Relaxed point defects in TiO2 (C2/m)

Each is one defect in a periodic cell, named by the atoms that it adds and removes. Nearby atoms may have rearranged, and its site needn't be the most stable one. Unless it was free, the lattice is the bulk crystal's, which may come from another functional.

One interstitial Ti atom (O160Ti81, charge +4), loosely relaxed in r2SCAN:
241
Lattice="-6.1099 9.368 -0.0114 -6.1099 -9.368 -0.0114 -3.7897 0 24.9264" pbc="T T T"
O -8.045 1.881 -0.015
O -8.045 5.614 -0.015
Ti -7.871 -5.621 1.678
Ti -4.315 -5.621 1.732
Ti -4.319 -1.887 1.733
Ti -7.886 -1.815 1.714
Ti -1.776 -0.059 1.726
Ti -10.429 0.014 1.723
Ti -4.324 1.838 1.745
Ti -4.324 5.656 1.745
Ti -7.893 1.888 1.763
Ti -7.893 5.607 1.763
O -6.116 -5.62 1.989
O -6.112 -1.846 1.978
O -12.222 -0.027 1.968
O -6.101 1.9 1.996
O -6.101 5.593 1.996
O -2.157 -1.887 2.141
O -8.267 0.014 2.131
O -8.283 3.747 2.144
O -8.217 -3.751 2.197
O -3.98 -3.748 2.171
O -10.059 -1.872 2.164
O -3.949 -0.002 2.175
O -10.09 1.875 2.16
O -2.106 1.878 2.209
O -3.938 3.747 2.234
O -8.283 1.882 4.044
O -8.282 5.613 4.044
O -6.092 -7.525 4.054
O -10.06 -3.753 4.067
O -6.093 -3.716 4.055
O -3.938 -1.869 4.106
O -8.251 -1.837 4.078
O -10.049 -0.004 4.096
O -6.115 0.01 4.091
O -2.139 -0.037 4.087
O -3.95 1.879 4.078
O -10.073 3.748 4.102
O -6.114 7.485 4.089
Ti -7.848 -7.636 4.201
O -8.225 -5.621 4.249
Ti -7.85 -3.605 4.201
O -6.162 3.746 4.163
Ti -4.43 3.747 4.199
Ti -4.313 -3.732 4.378
Ti -10.474 -1.872 4.363
Ti -7.899 0.045 4.417
Ti -4.363 -0.002 4.374
Ti -10.422 1.858 4.367
Ti -7.989 3.748 4.421
Ti -7.898 7.45 4.417
O -7.848 -7.403 6.17
Ti -8.388 -5.621 6.172
O -7.85 -3.838 6.169
O -4.369 -3.748 6.208
O -10.447 -1.901 6.2
O -7.889 0.032 6.195
O -4.334 0.028 6.21
O -10.479 1.877 6.197
O -7.972 3.748 6.195
O -4.104 3.748 6.214
O -7.886 7.465 6.195
O -8.238 -5.62 8.037
Ti -4.247 -3.731 7.991
Ti -10.384 -1.862 7.977
Ti -4.274 -0.009 7.987
Ti -7.885 0.055 8.027
Ti -10.357 1.859 7.98
Ti -7.975 3.749 8.026
Ti -7.885 7.443 8.027
O -8.319 -1.845 8.067
O -2.208 -0.026 8.079
O -8.361 1.883 8.105
O -8.36 5.615 8.104
Ti -7.86 -7.648 8.182
Ti -7.859 -3.591 8.182
Ti -4.35 3.748 8.209
O -9.967 -3.758 8.357
O -3.883 -1.865 8.362
O -9.993 -0.006 8.352
O -3.857 1.887 8.369
O -10.014 3.748 8.36
O -6.118 3.749 8.395
O -6.072 -3.695 8.495
O -12.192 -1.897 8.467
O -6.082 0.026 8.477
O -12.183 1.823 8.485
O -8.011 -7.492 10.131
O -8.01 -3.746 10.131
O -8.019 -0.002 10.126
O -8.026 3.748 10.129
O -8.019 7.499 10.125
O -4.125 3.749 10.207
O -4.136 -3.742 10.287
O -10.232 -1.877 10.257
O -4.122 0.007 10.268
O -10.246 1.871 10.276
O -5.763 -5.62 10.594
Ti -12.346 -1.87 10.647
O -5.758 -1.863 10.602
O -11.869 -0.008 10.591
O -5.757 1.892 10.589
O -5.756 5.605 10.587
Ti -9.879 -3.715 10.704
Ti -6.19 -3.744 10.697
Ti -3.741 -1.87 10.707
Ti -9.852 -0.001 10.695
Ti -6.236 -0.002 10.659
Ti -3.77 1.845 10.716
Ti -12.301 1.872 10.685
Ti -9.864 3.748 10.7
Ti -6.272 3.748 10.712
O -9.657 -3.761 12.43
O -3.535 -1.868 12.444
O -9.648 -0.002 12.433
O -3.547 1.893 12.442
O -9.655 3.749 12.436
O -6.384 -3.746 12.488
O -12.494 -1.89 12.459
O -6.381 0.018 12.471
O -12.496 1.874 12.476
O -6.405 3.75 12.497
Ti -12.278 -1.873 14.237
Ti -6.168 0.002 14.249
O -10.269 -5.619 14.302
Ti -9.8 -3.744 14.315
Ti -6.162 -3.744 14.274
O -10.265 -1.876 14.293
Ti -3.688 -1.868 14.313
Ti -9.799 0 14.302
O -4.155 0.007 14.304
Ti -12.272 1.873 14.262
O -10.266 1.874 14.301
Ti -3.69 1.876 14.326
Ti -6.167 3.749 14.289
Ti -9.802 3.75 14.308
O -10.266 5.624 14.302
O -11.901 -3.745 14.634
O -5.788 -1.869 14.636
O -11.899 -0.002 14.624
O -5.791 1.875 14.644
O -11.898 3.749 14.632
O -8.005 -7.493 14.756
O -8.005 -3.745 14.755
O -8.004 0.001 14.754
O -8.008 3.749 14.76
O -8.003 7.497 14.754
O -9.936 -3.747 16.402
O -3.826 -1.869 16.413
O -9.936 -0.001 16.402
O -3.826 1.877 16.414
O -9.938 3.749 16.409
O -6.026 -3.745 16.511
O -12.135 -1.873 16.504
O -6.026 0.002 16.514
O -12.136 1.874 16.5
O -6.027 3.749 16.507
O -7.675 -5.619 16.809
O -7.674 -1.872 16.805
O -13.784 0.001 16.794
O -7.676 1.875 16.806
O -7.676 5.622 16.807
Ti -8.129 -7.494 16.885
Ti -11.79 -3.742 16.911
Ti -8.129 -3.746 16.884
Ti -5.675 -1.869 16.925
Ti -11.786 -0.002 16.915
Ti -8.131 0 16.881
Ti -5.68 1.872 16.922
Ti -11.788 3.749 16.919
Ti -8.135 3.748 16.888
Ti -8.131 7.496 16.881
O -8.107 -7.495 18.714
O -11.677 -3.752 18.689
O -8.107 -3.743 18.713
O -5.564 -1.873 18.702
O -11.679 0.001 18.691
O -8.105 0.002 18.712
O -5.566 1.883 18.7
O -11.678 3.749 18.695
O -8.103 3.747 18.717
O -8.107 7.497 18.713
Ti -8.105 -7.495 20.491
Ti -11.649 -3.739 20.512
Ti -8.105 -3.745 20.49
Ti -5.541 -1.881 20.529
Ti -11.651 0.01 20.518
Ti -8.108 0.003 20.49
Ti -5.539 1.869 20.523
Ti -11.654 3.749 20.523
Ti -8.112 3.748 20.496
Ti -8.109 7.494 20.49
O -9.894 -7.498 20.801
O -9.894 -3.74 20.8
O -5.946 -3.747 20.84
O -12.049 -1.87 20.837
O -9.894 0.008 20.802
O -5.939 -0.001 20.847
O -12.056 1.877 20.828
O -9.895 3.748 20.807
O -9.895 7.489 20.804
O -7.76 -5.619 20.894
O -7.758 -1.871 20.894
O -13.868 -0.001 20.884
O -7.755 1.876 20.895
O -5.93 3.749 20.862
O -7.755 5.621 20.895
O -12.014 -3.745 22.725
O -5.904 -1.875 22.74
O -12.015 0.004 22.728
O -5.903 1.874 22.736
O -12.017 3.748 22.732
O -7.722 -3.745 22.784
O -13.838 -1.875 22.77
O -7.726 0.004 22.781
O -13.832 1.874 22.773
O -7.732 3.748 22.779
O -9.888 -5.618 22.887
O -9.891 -1.87 22.897
O -3.781 0.001 22.907
O -9.892 1.873 22.92
O -9.892 5.622 22.921
Ti -11.677 -5.62 23.03
Ti -8.103 -5.62 23.063
Ti -11.684 -1.871 23.065
Ti -8.109 -1.87 23.065
Ti -14.219 -0.001 23.055
Ti -5.574 0 23.078
Ti -11.69 1.875 23.106
Ti -8.111 1.876 23.075
Ti -11.69 5.622 23.106
Ti -8.111 5.62 23.075
O -11.826 -5.622 24.867
O -7.959 -5.621 24.898
O -11.838 -1.88 24.882
O -7.948 -1.871 24.9
O -14.061 0 24.89
O -5.724 0.008 24.894
O -7.925 1.886 24.916
O -7.926 5.609 24.916

O in place of one Ti atom (O161Ti79, charge -2), loosely relaxed in r2SCAN:
240
Lattice="-6.1099 9.368 -0.0114 -6.1099 -9.368 -0.0114 -3.7897 0 24.9264" pbc="T T T"
O -8.101 -5.655 -0.008
O -2.013 0.003 -0.004
O -8.101 5.646 -0.002
O -8.068 -1.929 0.059
O -8.052 1.929 0.067
Ti -4.304 -5.623 1.744
Ti -10.447 -0.002 1.742
Ti -4.304 5.614 1.735
Ti -7.889 -5.616 1.827
Ti -4.324 -1.878 1.777
Ti -1.806 -0.006 1.824
Ti -4.326 1.867 1.787
Ti -7.887 5.605 1.836
O -6.116 -5.597 1.948
O -12.266 0.004 1.913
O -8.394 -0.004 1.934
O -6.115 5.582 1.945
Ti -7.904 -1.815 1.973
O -6.115 -1.801 2.044
Ti -7.902 1.806 1.981
O -8.306 -3.772 2.079
O -10.163 -1.896 2.094
O -2.18 -1.875 2.126
O -6.113 1.761 2.079
O -10.149 1.89 2.109
O -2.183 1.865 2.135
O -8.301 3.759 2.089
O -4.027 -3.736 2.17
O -4.003 -0.009 2.222
O -4.029 3.726 2.161
O -8.351 -1.967 3.915
O -10.297 -0.003 3.884
O -8.33 1.951 3.942
O -8.25 -5.636 3.973
O -2.084 0 4.031
O -8.242 5.625 3.976
O -6.06 -7.405 4.096
O -10.084 -3.784 4.06
O -6.128 -3.731 4.091
O -3.934 -1.873 4.088
O -3.967 1.86 4.062
O -6.128 3.732 4.091
O -10.075 3.776 4.068
O -6.074 7.403 4.088
Ti -4.368 -3.743 4.346
Ti -10.351 -1.82 4.307
Ti -10.328 1.81 4.321
Ti -4.37 3.74 4.345
Ti -7.801 -7.484 4.372
Ti -7.938 -3.736 4.373
Ti -4.291 0.003 4.387
Ti -7.935 3.726 4.388
Ti -7.822 7.479 4.382
O -6.145 -0.059 4.452
O -6.697 -0.747 5.594
O -7.84 -7.484 6.186
O -7.905 -3.76 6.18
O -4.319 -3.733 6.207
O -10.387 -1.798 6.164
O -4.172 0.015 6.222
O -7.515 0.217 6.241
O -10.389 1.807 6.175
O -4.32 3.728 6.205
O -7.898 3.752 6.196
O -7.837 7.49 6.192
Ti -10.296 -1.853 7.932
Ti -10.314 1.875 7.945
Ti -7.849 -7.481 7.992
Ti -7.855 -3.731 7.986
Ti -4.201 -3.74 7.968
O -8.287 -1.843 8.045
Ti -4.173 0.004 7.995
Ti -7.855 3.767 8
Ti -4.195 3.755 7.968
Ti -7.839 7.503 8
O -8.306 -5.609 8.102
Ti -7.833 0.035 8.073
O -2.171 0.007 8.138
O -8.315 1.876 8.095
O -8.304 5.627 8.105
O -9.951 -3.728 8.356
O -3.831 -1.869 8.399
O -9.947 0.008 8.388
O -3.835 1.881 8.397
O -9.961 3.75 8.363
O -6.049 -3.735 8.489
O -12.141 -1.867 8.476
O -6.006 -0.015 8.545
O -12.151 1.882 8.479
O -6.046 3.753 8.493
O -7.984 -3.725 10.143
O -7.978 -7.477 10.158
O -7.967 0.008 10.165
O -7.985 3.743 10.151
O -7.973 7.486 10.157
O -4.088 -3.748 10.284
O -10.19 -1.866 10.271
O -4.065 0.004 10.312
O -10.197 1.878 10.273
O -4.087 3.757 10.281
O -5.728 -5.615 10.589
Ti -6.191 -3.744 10.606
Ti -12.293 -1.874 10.596
O -5.713 -1.874 10.612
O -11.832 0.005 10.583
Ti -6.164 0 10.626
Ti -12.299 1.88 10.599
O -5.717 1.88 10.602
Ti -6.189 3.749 10.607
O -5.723 5.625 10.588
Ti -9.816 -3.739 10.659
Ti -3.697 -1.878 10.678
Ti -9.824 0.005 10.666
Ti -3.699 1.885 10.678
Ti -9.819 3.749 10.661
O -9.631 -3.746 12.426
O -3.508 -1.881 12.445
O -9.634 0.003 12.431
O -3.514 1.885 12.444
O -9.634 3.748 12.427
O -6.356 -3.751 12.465
O -12.454 -1.872 12.454
O -6.341 0.002 12.479
O -12.458 1.879 12.456
O -6.351 3.754 12.465
Ti -6.163 -3.749 14.222
Ti -12.269 -1.872 14.212
Ti -6.16 0 14.234
Ti -12.27 1.874 14.214
Ti -6.162 3.75 14.222
O -10.257 -5.618 14.306
Ti -9.797 -3.746 14.266
O -10.255 -1.873 14.304
Ti -3.686 -1.873 14.281
Ti -9.797 0.002 14.274
O -4.143 0.001 14.317
O -10.256 1.875 14.305
Ti -3.686 1.876 14.281
Ti -9.797 3.749 14.268
O -10.258 5.621 14.305
O -11.894 -3.746 14.612
O -5.782 -1.875 14.625
O -11.893 0.001 14.613
O -5.782 1.876 14.626
O -11.894 3.747 14.614
O -8.002 -3.746 14.749
O -8.002 3.747 14.748
O -8 -7.494 14.752
O -8.002 0.001 14.752
O -7.999 7.495 14.752
O -9.938 -3.746 16.404
O -3.827 -1.874 16.414
O -9.939 0.001 16.408
O -3.827 1.875 16.414
O -9.938 3.748 16.404
O -6.028 -3.747 16.525
O -12.137 -1.873 16.517
O -6.027 0.001 16.525
O -12.137 1.875 16.518
O -6.029 3.749 16.524
O -7.68 -5.62 16.799
O -7.679 -1.873 16.798
O -13.79 0.001 16.791
O -7.679 1.874 16.798
O -7.68 5.621 16.799
Ti -8.132 -7.494 16.87
Ti -11.784 -3.746 16.929
Ti -8.134 -3.747 16.871
Ti -5.674 -1.875 16.933
Ti -11.785 0.001 16.937
Ti -8.134 0 16.876
Ti -5.674 1.876 16.932
Ti -11.784 3.748 16.929
Ti -8.133 3.747 16.872
Ti -8.132 7.494 16.869
O -8.149 -7.49 18.701
O -11.689 -3.753 18.698
O -8.144 -3.743 18.703
O -5.578 -1.873 18.705
O -11.689 0.002 18.705
O -8.144 0 18.706
O -5.578 1.877 18.704
O -8.143 3.747 18.703
O -11.689 3.758 18.698
O -8.148 7.493 18.701
Ti -8.115 -7.49 20.485
Ti -8.12 -3.739 20.489
Ti -8.125 0.003 20.495
Ti -8.12 3.744 20.49
Ti -8.114 7.498 20.484
Ti -11.676 -3.732 20.559
Ti -5.562 -1.873 20.56
Ti -11.681 0.005 20.571
Ti -5.563 1.88 20.559
Ti -11.676 3.741 20.559
O -9.917 -7.488 20.801
O -9.918 -3.734 20.805
O -5.995 -3.746 20.797
O -12.119 -1.868 20.759
O -9.921 0.004 20.81
O -5.993 0.003 20.8
O -12.119 1.876 20.758
O -9.918 3.742 20.804
O -5.993 3.753 20.798
O -9.916 7.496 20.8
O -7.806 -5.615 20.88
O -7.804 -1.869 20.876
O -13.911 0.004 20.864
O -7.801 1.875 20.871
O -7.806 5.621 20.879
O -12.051 -3.745 22.711
O -5.941 -1.87 22.714
O -12.054 0.004 22.741
O -5.943 1.876 22.713
O -12.051 3.75 22.714
O -7.769 -3.737 22.764
O -13.867 -1.875 22.761
O -7.777 0.004 22.761
O -13.865 1.882 22.763
O -7.77 3.742 22.761
O -9.953 -5.619 22.905
O -9.959 -1.869 22.928
O -3.849 0.006 22.9
O -9.958 1.878 22.923
O -9.955 5.627 22.904
Ti -8.177 -5.614 23.076
Ti -8.195 -1.867 23.098
Ti -14.286 0.004 23.069
Ti -8.195 1.872 23.104
Ti -8.181 5.619 23.069
Ti -11.759 -5.62 23.158
Ti -5.645 0.003 23.157
Ti -11.761 5.625 23.165
Ti -11.771 -1.874 23.253
Ti -11.767 1.879 23.258
O -7.983 -5.596 24.878
O -8.01 -1.859 24.908
O -14.128 0.005 24.851
O -8.022 1.858 24.913
O -7.983 5.592 24.87

O in place of one Ti atom (O161Ti79, charge -4), loosely relaxed in r2SCAN:
240
Lattice="-6.1099 9.368 -0.0114 -6.1099 -9.368 -0.0114 -3.7897 0 24.9264" pbc="T T T"
O -8.073 -5.609 -0.006
O -8.039 -1.865 0.019
O -10.334 0 0.015
O -8.04 1.867 0.019
O -8.073 5.611 -0.005
Ti -4.271 -5.618 1.746
Ti -4.269 5.619 1.747
Ti -7.862 -5.631 1.841
Ti -4.155 -1.803 1.769
Ti -10.386 0.001 1.839
Ti -4.154 1.802 1.769
Ti -7.86 5.632 1.841
O -6.067 -5.627 1.945
Ti -7.787 -1.878 1.87
Ti -7.787 1.88 1.87
O -6.066 5.628 1.945
O -6.038 -1.914 1.962
O -6.038 1.912 1.96
O -8.24 -3.738 2.135
O -8.283 0.001 2.129
O -8.239 3.739 2.133
O -3.995 -3.77 2.173
O -2.209 -1.971 2.197
O -10.072 -1.894 2.203
O -12.137 0.001 2.224
O -10.073 1.895 2.203
O -2.207 1.97 2.195
O -3.994 3.77 2.17
O -4.128 -0.001 2.299
O -0.97 0 3.15
O -8.216 -5.641 4.002
O -8.195 -1.889 4.015
O -8.195 1.89 4.014
O -8.214 5.644 4.004
Ti -7.826 -7.692 4.137
O -6.031 -7.315 4.134
O -9.98 -3.771 4.101
O -6.075 -3.788 4.094
O -3.985 -1.872 4.072
O -10.033 0.001 4.101
O -6.191 0.001 4.076
O -3.985 1.872 4.068
O -9.977 3.771 4.103
O -6.074 3.788 4.092
O -6.031 7.317 4.133
Ti -7.828 7.694 4.139
Ti -4.301 -3.718 4.336
Ti -10.405 -1.918 4.335
Ti -10.406 1.92 4.336
Ti -4.3 3.718 4.335
Ti -7.863 -3.806 4.391
Ti -7.93 0.001 4.425
Ti -4.406 0 4.397
Ti -7.862 3.809 4.391
O -2.466 0.002 4.702
O -7.807 -7.365 6.084
O -7.807 7.368 6.084
O -4.333 -3.75 6.203
O -7.858 -3.746 6.195
O -10.396 -1.864 6.203
O -7.888 0.001 6.224
O -10.396 1.865 6.203
O -7.855 3.746 6.195
O -4.332 3.75 6.202
O -4.629 0.002 6.264
Ti -7.887 -7.486 7.816
Ti -7.887 7.488 7.816
Ti -7.894 -3.748 8.007
Ti -4.229 -3.745 7.964
Ti -10.35 -1.873 7.963
Ti -7.898 0.001 8.034
Ti -4.252 0 7.968
O -2.254 0.001 7.953
Ti -10.35 1.873 7.964
Ti -7.893 3.75 8.007
Ti -4.229 3.746 7.963
O -8.355 -5.607 8.104
O -8.338 -1.874 8.124
O -8.338 1.875 8.124
O -8.355 5.608 8.103
O -9.999 -3.744 8.386
O -3.878 -1.877 8.355
O -9.992 0 8.397
O -3.878 1.877 8.356
O -9.998 3.744 8.386
O -6.086 -3.747 8.505
O -12.199 -1.869 8.455
O -12.199 1.869 8.455
O -6.085 3.747 8.505
O -6.106 0 8.562
O -8.033 -7.513 10.146
O -8.033 7.514 10.146
O -8.026 -3.744 10.168
O -8.034 0 10.192
O -8.025 3.745 10.168
O -4.126 -3.747 10.286
O -10.243 -1.873 10.269
O -4.12 0 10.279
O -10.243 1.873 10.269
O -4.126 3.747 10.288
Ti -12.364 -1.873 10.546
Ti -12.364 1.872 10.546
O -5.775 -5.621 10.579
Ti -6.227 -3.744 10.6
O -5.764 -1.874 10.599
O -11.89 0 10.563
Ti -6.23 -0.001 10.613
O -5.764 1.873 10.599
Ti -6.226 3.741 10.601
O -5.775 5.621 10.579
Ti -9.869 -3.743 10.651
Ti -3.734 -1.872 10.655
Ti -9.878 0 10.659
Ti -3.734 1.873 10.655
Ti -9.869 3.744 10.651
O -9.669 -3.744 12.424
O -12.479 -1.875 12.435
O -3.549 -1.872 12.432
O -9.683 0 12.43
O -12.479 1.875 12.435
O -3.549 1.872 12.432
O -9.67 3.744 12.423
O -6.367 -3.751 12.467
O -6.364 0 12.482
O -6.366 3.751 12.467
Ti -6.173 -3.748 14.221
Ti -12.288 -1.872 14.182
Ti -6.171 0 14.231
Ti -12.288 1.872 14.182
Ti -6.173 3.748 14.221
O -10.265 -5.62 14.303
Ti -9.81 -3.744 14.26
O -10.27 -1.874 14.302
Ti -3.695 -1.873 14.267
Ti -9.812 0.001 14.267
O -4.152 0 14.32
O -10.27 1.874 14.302
Ti -3.695 1.875 14.267
Ti -9.81 3.747 14.26
O -10.265 5.62 14.303
O -11.904 -3.746 14.603
O -5.79 -1.875 14.622
O -11.909 0 14.599
O -5.79 1.875 14.622
O -11.905 3.746 14.603
O -8.011 -7.494 14.742
O -8.014 -3.745 14.742
O -8.014 0 14.746
O -8.014 3.745 14.742
O -8.011 7.493 14.742
O -9.947 -3.747 16.401
O -3.835 -1.875 16.414
O -9.949 0 16.397
O -3.835 1.875 16.414
O -9.947 3.748 16.401
O -6.04 -3.75 16.516
O -12.148 -1.873 16.514
O -6.038 0 16.531
O -12.148 1.873 16.514
O -6.039 3.751 16.515
O -7.69 -5.622 16.79
O -7.69 -1.875 16.796
O -13.8 0 16.782
O -7.689 1.875 16.795
O -7.69 5.621 16.791
Ti -8.141 -7.495 16.871
Ti -11.792 -3.743 16.919
Ti -8.141 -3.748 16.869
Ti -5.679 -1.877 16.941
Ti -11.793 0 16.92
Ti -8.142 -0.001 16.87
Ti -5.68 1.877 16.941
Ti -11.793 3.743 16.918
Ti -8.141 3.746 16.869
Ti -8.141 7.493 16.872
O -8.135 -7.492 18.701
O -8.143 -3.756 18.697
O -11.688 -3.745 18.685
O -5.577 -1.901 18.701
O -11.679 0 18.686
O -8.165 0.001 18.693
O -5.578 1.902 18.701
O -11.688 3.745 18.685
O -8.143 3.756 18.697
O -8.136 7.492 18.701
Ti -8.106 -7.507 20.493
Ti -11.666 -3.746 20.548
Ti -8.106 -3.749 20.488
Ti -11.664 0.001 20.548
Ti -8.106 0 20.486
Ti -11.666 3.747 20.548
Ti -8.106 3.75 20.488
Ti -8.106 7.507 20.494
Ti -5.56 -1.864 20.579
Ti -5.559 1.866 20.579
O -6.007 0.001 20.699
O -9.904 -7.503 20.789
O -9.905 -3.76 20.792
O -5.984 -3.752 20.77
O -12.082 -1.874 20.763
O -13.862 0 20.834
O -9.906 0 20.799
O -12.082 1.875 20.763
O -9.905 3.76 20.792
O -5.984 3.752 20.771
O -9.905 7.504 20.791
O -7.78 -5.628 20.868
O -7.794 -1.88 20.852
O -7.794 1.88 20.853
O -7.78 5.628 20.868
O -12.018 -3.745 22.698
O -5.925 -1.898 22.687
O -11.999 0.001 22.712
O -7.748 0 22.734
O -5.925 1.898 22.687
O -12.017 3.746 22.698
O -7.742 -3.753 22.753
O -13.827 -1.872 22.751
O -13.827 1.872 22.751
O -7.742 3.754 22.754
O -9.916 -5.627 22.909
O -9.911 -1.885 22.911
O -3.758 0.002 22.901
O -9.91 1.885 22.911
O -9.916 5.627 22.91
Ti -8.14 -5.63 23.082
Ti -8.129 -1.867 23.096
Ti -14.264 0 23.148
Ti -8.128 1.867 23.096
Ti -8.14 5.63 23.082
Ti -11.726 -5.627 23.168
Ti -11.712 -1.871 23.19
Ti -11.711 1.872 23.19
Ti -11.726 5.627 23.168
Ti -5.606 0 23.289
O -7.931 -5.632 24.876
O -7.937 -1.851 24.886
O -5.72 -0.001 24.916
O -7.935 1.851 24.886
O -7.93 5.635 24.877
